Relaxed structures: I4/mmm Ba2ZnN2(101) on F-43m GaAs(111)B

4 cells of Ba2ZnN2(101) on 8 of GaAs(111)B, with [010] along [10-1]; the film is strained by +2.0% and −3.6% in the plane and +0.4% along its normal. The learned potential PET-MAD placed the film on the substrate, for up to three pairs of terminations. DFT then relaxed up to 6 Å on each side of the interface, with the rest of the substrate held and the rest of the film rigid, and the same atoms of each slab alone.

The interface (56 As, 48 Ba, 56 Ga, 48 N and 24 Zn atoms), relaxed in r2SCAN+rVV10:
232
Lattice="7.9899 0 0 0 13.8389 0 0 0 60.48" pbc="T T F"
Ga 3.992 2.481 7.896
Ga 2.153 5.671 7.892
Ga 5.836 5.673 7.896
Ga 7.987 9.4 7.896
Ga 1.841 12.592 7.896
Ga 6.148 12.59 7.892
As 7.987 0.291 7.98
As 1.741 3.31 7.977
As 6.244 3.308 7.978
As 0 6.915 8.04
As 3.992 7.21 7.98
As 2.249 10.227 7.978
As 5.736 10.229 7.977
As 3.995 13.834 8.04
Ga 0.002 0.004 10.461
Ga 3.998 -0.001 10.536
Ga 1.993 3.455 10.458
Ga 5.999 3.454 10.461
Ga 0.003 6.918 10.536
Ga 3.997 6.924 10.461
Ga 2.004 10.374 10.461
Ga 5.988 10.374 10.458
As 1.993 1.155 11.325
As 6.001 1.155 11.326
As 0.002 4.604 11.325
As 3.996 4.611 11.315
As 2.006 8.074 11.326
As 5.988 8.075 11.325
As 0.001 11.53 11.315
As 3.997 11.524 11.325
Ga 1.998 1.153 13.762
Ga 5.992 1.153 13.762
Ga 0 4.613 13.762
Ga 3.995 4.613 13.762
Ga 1.998 8.073 13.762
Ga 5.992 8.073 13.762
Ga 0 11.532 13.762
Ga 3.995 11.532 13.762
As 0 2.307 14.578
As 3.995 2.307 14.578
As 1.998 5.766 14.578
As 5.992 5.766 14.578
As 0 9.226 14.578
As 3.995 9.226 14.578
As 1.998 12.686 14.578
As 5.992 12.686 14.578
Ga 0 2.307 17.024
Ga 3.995 2.307 17.024
Ga 1.998 5.766 17.024
Ga 5.992 5.766 17.024
Ga 0 9.226 17.024
Ga 3.995 9.226 17.024
Ga 1.998 12.686 17.024
Ga 5.992 12.686 17.024
As 0 0 17.839
As 3.995 0 17.839
As 1.998 3.46 17.839
As 5.992 3.46 17.839
As 0 6.919 17.839
As 3.995 6.919 17.839
As 1.998 10.379 17.839
As 5.992 10.379 17.839
Ga 0 0 20.286
Ga 3.995 0 20.286
Ga 1.998 3.46 20.286
Ga 5.992 3.46 20.286
Ga 0 6.919 20.286
Ga 3.995 6.919 20.286
Ga 1.998 10.379 20.286
Ga 5.992 10.379 20.286
As 1.998 1.153 21.101
As 5.992 1.153 21.101
As 0 4.613 21.101
As 3.995 4.613 21.101
As 1.998 8.073 21.101
As 5.992 8.073 21.101
As 0 11.532 21.101
As 3.995 11.532 21.101
Ga 1.998 1.153 23.548
Ga 5.992 1.153 23.548
Ga 0 4.613 23.548
Ga 3.995 4.613 23.548
Ga 1.998 8.073 23.548
Ga 5.992 8.073 23.548
Ga 0 11.532 23.548
Ga 3.995 11.532 23.548
As 3.969 2.31 24.371
As 7.984 2.305 24.361
As 1.981 5.763 24.354
As 5.98 5.773 24.36
As 0.006 9.225 24.361
As 4.021 9.229 24.371
As 2.01 12.692 24.36
As 6.009 12.682 24.353
Ga 4.055 2.274 26.821
Ga 7.826 2.306 26.798
Ga 1.838 5.819 26.791
Ga 5.856 5.779 26.806
Ga 0.164 9.225 26.798
Ga 3.935 9.193 26.821
Ga 2.134 12.698 26.805
Ga 6.152 12.739 26.79
As 1.854 3.483 27.664
As 3.822 6.875 27.72
As 7.842 6.904 27.746
As 6.136 10.403 27.663
As 0.149 13.824 27.744
As 4.168 13.794 27.718
As 5.881 3.536 27.753
As 2.108 10.455 27.752
Ga 1.324 4.236 29.979
Ga 6.67 11.155 29.978
Ba 2.738 1.282 30.11
Ba 6.745 1.607 30.063
Ba 5.259 8.199 30.108
Ba 1.251 8.526 30.063
N 7.689 4.02 30.936
N 0.305 10.939 30.933
N 2.799 4.186 31.209
N 5.196 11.106 31.209
Zn 7.306 5.756 31.372
Zn 0.69 12.675 31.37
Zn 3.054 5.976 31.455
Zn 4.941 12.896 31.455
N 0.959 0.502 32.043
N 4.82 0.809 31.978
N 7.039 7.423 32.043
N 3.177 7.728 31.978
Ba 4.911 3.27 32.776
Ba 3.086 10.188 32.776
Ba 0.989 2.975 33.035
Ba 7.008 9.895 33.034
Ba 2.975 0.143 34.09
Ba 6.923 0.11 34.06
Ba 1.074 7.029 34.061
Ba 5.022 7.064 34.089
N 3.08 2.712 34.898
N 6.961 2.704 34.916
N 1.036 9.623 34.916
N 4.917 9.631 34.898
Zn 3 4.443 35.453
Zn 6.995 4.443 35.453
Zn 1.002 11.363 35.453
Zn 4.997 11.363 35.453
N 3 6.187 35.999
N 6.995 6.187 35.999
N 1.002 13.106 35.999
N 4.997 13.106 35.999
Ba 1.002 1.84 36.82
Ba 4.997 1.84 36.82
Ba 3 8.759 36.82
Ba 6.995 8.759 36.82
Ba 1.002 5.754 38.048
Ba 4.997 5.754 38.048
Ba 3 12.674 38.048
Ba 6.995 12.674 38.048
N 3 1.407 38.87
N 6.995 1.407 38.87
N 1.003 8.326 38.87
N 4.998 8.326 38.87
Zn 3 3.151 39.415
Zn 6.995 3.151 39.415
Zn 1.002 10.07 39.415
Zn 4.997 10.07 39.415
N 3 4.894 39.96
N 6.995 4.894 39.96
N 1.002 11.813 39.96
N 4.997 11.813 39.96
Ba 1.002 0.547 40.781
Ba 4.997 0.547 40.781
Ba 3 7.466 40.781
Ba 6.995 7.466 40.781
Ba 1.002 4.461 42.01
Ba 4.997 4.461 42.01
Ba 3 11.381 42.01
Ba 6.995 11.381 42.01
N 3 0.114 42.831
N 6.995 0.114 42.831
N 1.003 7.033 42.831
N 4.998 7.033 42.831
Zn 3 1.857 43.376
Zn 6.995 1.857 43.376
Zn 1.002 8.777 43.376
Zn 4.997 8.777 43.376
N 3 3.601 43.922
N 6.995 3.601 43.922
N 1.002 10.521 43.922
N 4.997 10.521 43.922
Ba 3 6.173 44.743
Ba 6.995 6.173 44.743
Ba 1.002 13.093 44.743
Ba 4.997 13.093 44.743
Ba 1.002 3.168 45.972
Ba 4.997 3.168 45.972
Ba 3 10.088 45.972
Ba 6.995 10.088 45.972
N 1.003 5.74 46.793
N 4.998 5.74 46.793
N 3 12.66 46.793
N 6.995 12.66 46.793
Zn 3 0.565 47.338
Zn 6.995 0.565 47.338
Zn 1.002 7.484 47.338
Zn 4.997 7.484 47.338
N 2.995 2.34 47.778
N 6.99 2.34 47.778
N 0.998 9.259 47.778
N 4.993 9.259 47.778
Ba 3 4.766 48.729
Ba 6.995 4.766 48.729
Ba 1.002 11.685 48.729
Ba 4.997 11.685 48.729
Ba 1.002 1.641 49.854
Ba 4.997 1.641 49.854
Ba 3 8.56 49.854
Ba 6.995 8.56 49.854
N 1.002 4.146 51.09
N 4.997 4.146 51.09
N 2.999 11.065 51.09
N 6.994 11.065 51.09
N 3.001 0.863 51.411
N 6.996 0.863 51.411
Zn 1.002 5.98 51.397
Zn 4.997 5.98 51.397
N 1.004 7.782 51.411
N 4.999 7.782 51.411
Zn 3 12.899 51.397
Zn 6.995 12.899 51.397
Ba 3 3.147 52.563
Ba 6.995 3.147 52.563
Ba 1.003 10.066 52.563
Ba 4.998 10.066 52.563

The strained slab of I4/mmm Ba2ZnN2(101) alone (48 Ba, 48 N and 24 Zn atoms), relaxed in r2SCAN+rVV10:
120
Lattice="7.9899 0 0 0 13.8389 0 0 0 35.84" pbc="T T F"
Ba 3.002 1.779 6.768
Ba 6.996 1.777 6.767
Ba 1.006 8.696 6.767
Ba 5 8.699 6.767
N 3.003 4.094 7.864
N 6.998 4.093 7.863
Zn 3.003 5.897 7.907
Zn 6.998 5.896 7.906
N 1.006 11.013 7.863
N 5.001 11.013 7.864
Zn 1.004 12.816 7.906
Zn 4.999 12.816 7.907
N 1.002 0.819 8.237
N 4.997 0.819 8.239
N 3.003 7.739 8.238
N 6.997 7.738 8.236
Ba 1.005 3.315 9.456
Ba 5.001 3.315 9.456
Ba 3.002 10.235 9.456
Ba 6.998 10.234 9.456
Ba 3.005 0.18 10.579
Ba 7 0.179 10.579
Ba 1.007 7.098 10.58
Ba 5.001 7.1 10.579
N 3.003 2.642 11.522
N 6.998 2.642 11.521
N 1.006 9.561 11.521
N 5.001 9.561 11.522
Zn 3.003 4.41 11.977
Zn 6.998 4.41 11.977
Zn 1.006 11.329 11.977
Zn 5.001 11.329 11.977
N 3.003 6.153 12.523
N 6.998 6.153 12.523
N 1.006 13.072 12.523
N 5.001 13.072 12.523
Ba 1.006 1.806 13.344
Ba 5.001 1.806 13.344
Ba 3.003 8.726 13.344
Ba 6.999 8.726 13.344
Ba 1.006 5.72 14.573
Ba 5.001 5.72 14.573
Ba 3.003 12.64 14.573
Ba 6.998 12.64 14.573
N 3.004 1.373 15.394
N 6.999 1.373 15.394
N 1.006 8.293 15.394
N 5.001 8.293 15.394
Zn 3.003 3.117 15.939
Zn 6.998 3.117 15.939
Zn 1.006 10.036 15.939
Zn 5.001 10.036 15.939
N 3.003 4.86 16.485
N 6.998 4.86 16.485
N 1.006 11.78 16.485
N 5.001 11.78 16.485
Ba 1.006 0.513 17.306
Ba 5.001 0.513 17.306
Ba 3.003 7.433 17.306
Ba 6.999 7.433 17.306
Ba 1.006 4.427 18.534
Ba 5.001 4.427 18.534
Ba 3.003 11.347 18.534
Ba 6.998 11.347 18.534
N 3.004 0.08 19.355
N 6.999 0.08 19.355
N 1.006 7 19.355
N 5.001 7 19.355
Zn 3.003 1.824 19.901
Zn 6.998 1.824 19.901
Zn 1.006 8.743 19.901
Zn 5.001 8.743 19.901
N 3.003 3.567 20.446
N 6.998 3.567 20.446
N 1.006 10.487 20.446
N 5.001 10.487 20.446
Ba 3.003 6.14 21.267
Ba 6.999 6.14 21.267
Ba 1.006 13.059 21.267
Ba 5.001 13.059 21.267
Ba 1.006 3.135 22.496
Ba 5.001 3.135 22.496
Ba 3.003 10.054 22.496
Ba 6.998 10.054 22.496
N 1.006 5.707 23.317
N 5.001 5.707 23.317
N 3.004 12.626 23.317
N 6.999 12.626 23.317
Zn 3.003 0.531 23.862
Zn 6.998 0.531 23.862
Zn 1.006 7.45 23.862
Zn 5.001 7.45 23.862
N 2.999 2.306 24.303
N 6.994 2.306 24.303
N 1.001 9.225 24.303
N 4.996 9.225 24.303
Ba 3.003 4.732 25.253
Ba 6.998 4.732 25.253
Ba 1.006 11.652 25.253
Ba 5.001 11.652 25.253
Ba 1.006 1.607 26.378
Ba 5.001 1.607 26.378
Ba 3.003 8.526 26.378
Ba 6.998 8.526 26.378
N 1.005 4.112 27.615
N 5 4.112 27.615
N 3.003 11.031 27.615
N 6.998 11.031 27.615
N 3.005 0.829 27.936
N 7 0.829 27.936
Zn 1.006 5.946 27.921
Zn 5.001 5.946 27.921
N 1.008 7.748 27.936
N 5.002 7.748 27.936
Zn 3.004 12.865 27.921
Zn 6.999 12.865 27.921
Ba 3.004 3.113 29.087
Ba 6.999 3.113 29.087
Ba 1.006 10.033 29.087
Ba 5.001 10.033 29.087

The interface (56 As, 48 Ba, 56 Ga, 48 N and 24 Zn atoms), relaxed in r2SCAN+rVV10:
232
Lattice="7.9899 0 0 0 13.8389 0 0 0 61.44" pbc="T T F"
As 5.987 5.761 6.968
As 1.992 12.681 6.968
Ga 5.987 3.704 8.526
Ga 4.208 6.794 8.535
Ga 7.767 6.79 8.537
Ga 1.992 10.624 8.526
Ga 0.213 13.713 8.535
Ga 3.772 13.71 8.537
As 5.984 1.148 9.055
As 1.989 8.068 9.055
Ga 1.994 3.463 9.41
Ga 5.989 10.382 9.41
As 1.994 1.129 9.674
As 4.017 4.624 9.678
As 7.96 4.619 9.675
As 5.988 8.049 9.674
As 0.022 11.543 9.678
As 3.965 11.538 9.675
Ga 5.992 1.155 11.772
Ga 1.997 8.075 11.772
Ga 1.997 1.166 12.096
Ga 0.011 4.606 12.096
Ga 3.985 4.607 12.099
Ga 5.992 8.085 12.096
Ga 4.006 11.526 12.096
Ga 7.98 11.526 12.099
As 0 2.307 12.83
As 3.995 2.307 12.83
As 1.998 5.766 12.83
As 5.992 5.766 12.83
As 0 9.226 12.83
As 3.995 9.226 12.83
As 1.998 12.686 12.83
As 5.992 12.686 12.83
Ga 0 2.307 15.277
Ga 3.995 2.307 15.277
Ga 1.998 5.766 15.277
Ga 5.992 5.766 15.277
Ga 0 9.226 15.277
Ga 3.995 9.226 15.277
Ga 1.998 12.686 15.277
Ga 5.992 12.686 15.277
As 0 0 16.092
As 3.995 0 16.092
As 1.998 3.46 16.092
As 5.992 3.46 16.092
As 0 6.919 16.092
As 3.995 6.919 16.092
As 1.998 10.379 16.092
As 5.992 10.379 16.092
Ga 0 0 18.538
Ga 3.995 0 18.538
Ga 1.998 3.46 18.538
Ga 5.992 3.46 18.538
Ga 0 6.919 18.538
Ga 3.995 6.919 18.538
Ga 1.998 10.379 18.538
Ga 5.992 10.379 18.538
As 1.998 1.153 19.354
As 5.992 1.153 19.354
As 0 4.613 19.354
As 3.995 4.613 19.354
As 1.998 8.073 19.354
As 5.992 8.073 19.354
As 0 11.532 19.354
As 3.995 11.532 19.354
Ga 1.998 1.153 21.8
Ga 5.992 1.153 21.8
Ga 0 4.613 21.8
Ga 3.995 4.613 21.8
Ga 1.998 8.073 21.8
Ga 5.992 8.073 21.8
Ga 0 11.532 21.8
Ga 3.995 11.532 21.8
As 0 2.307 22.616
As 3.995 2.307 22.616
As 1.998 5.766 22.616
As 5.992 5.766 22.616
As 0 9.226 22.616
As 3.995 9.226 22.616
As 1.998 12.686 22.616
As 5.992 12.686 22.616
Ga 0.001 2.281 25.07
Ga 3.996 2.307 25.067
Ga 2.003 5.778 25.063
Ga 5.985 5.777 25.063
Ga 0 9.229 25.057
Ga 3.996 9.217 25.063
Ga 1.986 12.715 25.088
Ga 6.008 12.715 25.086
As 0.002 0.006 25.945
As 3.998 0.007 25.947
As 1.984 3.466 25.87
As 6.008 3.466 25.87
As 3.994 6.924 25.852
As 7.988 6.915 25.886
As 2.005 10.392 25.874
As 5.986 10.393 25.875
Ga 2.333 3.289 28.268
Ga 5.668 3.296 28.27
Ga 3.989 6.937 28.275
Ga 7.98 7.229 28.308
Ga 1.616 10.129 28.254
Ga 6.372 10.138 28.257
Ga 0.009 0.003 28.412
Ga 4.006 0.409 28.382
As 3.995 4.709 29.296
As 2.042 7.998 29.34
As 5.931 8.008 29.341
As 1.952 1.183 29.44
As 6.059 1.189 29.439
As 0.006 11.548 29.403
Ba 4.044 2.878 32.047
Ba 0.05 3.01 31.951
Ba 2.032 9.98 32.06
Ba 6.079 9.976 32.067
Zn 2.018 0.264 33.335
Zn 6.079 0.265 33.336
N 0.056 5.356 33.252
Zn 0.06 7.158 33.276
Zn 4.051 7.173 33.306
N 4.051 5.373 33.352
N 2.051 12.312 33.375
N 6.05 12.313 33.379
N 2.008 2.075 33.693
N 6.086 2.075 33.693
N 0.062 8.967 33.682
N 4.051 8.981 33.691
Ba 2.044 4.537 34.761
Ba 6.057 4.537 34.761
Ba 0.058 11.453 34.819
Ba 4.051 11.455 34.806
Ba 0.056 1.484 35.857
Ba 4.051 1.463 35.894
Ba 2.057 8.379 35.874
Ba 6.049 8.378 35.877
N 0.057 3.962 36.909
N 4.052 3.954 36.915
N 2.052 10.873 36.92
N 6.051 10.873 36.92
Zn 0.057 5.729 37.318
Zn 4.052 5.729 37.318
Zn 2.054 12.648 37.318
Zn 6.049 12.648 37.318
N 2.054 0.553 37.863
N 6.049 0.553 37.863
N 0.057 7.473 37.863
N 4.052 7.473 37.863
Ba 2.054 3.126 38.684
Ba 6.049 3.126 38.684
Ba 0.057 10.045 38.684
Ba 4.052 10.045 38.684
Ba 0.057 0.12 39.913
Ba 4.052 0.12 39.913
Ba 2.054 7.04 39.913
Ba 6.049 7.04 39.913
N 0.057 2.692 40.734
N 4.052 2.692 40.734
N 2.055 9.612 40.734
N 6.05 9.612 40.734
Zn 0.057 4.436 41.279
Zn 4.052 4.436 41.279
Zn 2.054 11.355 41.279
Zn 6.049 11.355 41.279
N 0.057 6.18 41.825
N 4.052 6.18 41.825
N 2.054 13.099 41.825
N 6.049 13.099 41.825
Ba 2.054 1.833 42.646
Ba 6.049 1.833 42.646
Ba 0.057 8.752 42.646
Ba 4.052 8.752 42.646
Ba 2.054 5.747 43.874
Ba 6.049 5.747 43.874
Ba 0.057 12.666 43.874
Ba 4.052 12.666 43.874
N 0.057 1.399 44.695
N 4.052 1.399 44.695
N 2.055 8.319 44.695
N 6.05 8.319 44.695
Zn 0.057 3.143 45.241
Zn 4.052 3.143 45.241
Zn 2.054 10.062 45.241
Zn 6.049 10.062 45.241
N 0.057 4.887 45.786
N 4.052 4.887 45.786
N 2.054 11.806 45.786
N 6.049 11.806 45.786
Ba 2.054 0.54 46.607
Ba 6.049 0.54 46.607
Ba 0.057 7.459 46.607
Ba 4.052 7.459 46.607
Ba 2.054 4.454 47.836
Ba 6.049 4.454 47.836
Ba 0.057 11.373 47.836
Ba 4.052 11.373 47.836
N 0.057 0.107 48.657
N 4.052 0.107 48.657
N 2.055 7.026 48.657
N 6.05 7.026 48.657
Zn 0.057 1.85 49.202
Zn 4.052 1.85 49.202
Zn 2.054 8.77 49.202
Zn 6.049 8.77 49.202
N 0.052 3.625 49.643
N 4.047 3.625 49.643
N 2.05 10.545 49.643
N 6.045 10.545 49.643
Ba 0.057 6.051 50.593
Ba 4.052 6.051 50.593
Ba 2.054 12.971 50.593
Ba 6.049 12.971 50.593
Ba 2.054 2.926 51.718
Ba 6.049 2.926 51.718
Ba 0.057 9.846 51.718
Ba 4.052 9.846 51.718
N 2.054 5.431 52.955
N 6.048 5.431 52.955
N 0.056 12.351 52.955
N 4.051 12.351 52.955
Zn 0.057 0.346 53.261
Zn 4.052 0.346 53.261
N 0.058 2.148 53.276
N 4.053 2.148 53.276
Zn 2.054 7.265 53.261
Zn 6.05 7.265 53.261
N 2.056 9.068 53.276
N 6.051 9.068 53.276
Ba 0.057 4.433 54.427
Ba 4.052 4.433 54.427
Ba 2.055 11.352 54.427
Ba 6.05 11.352 54.427
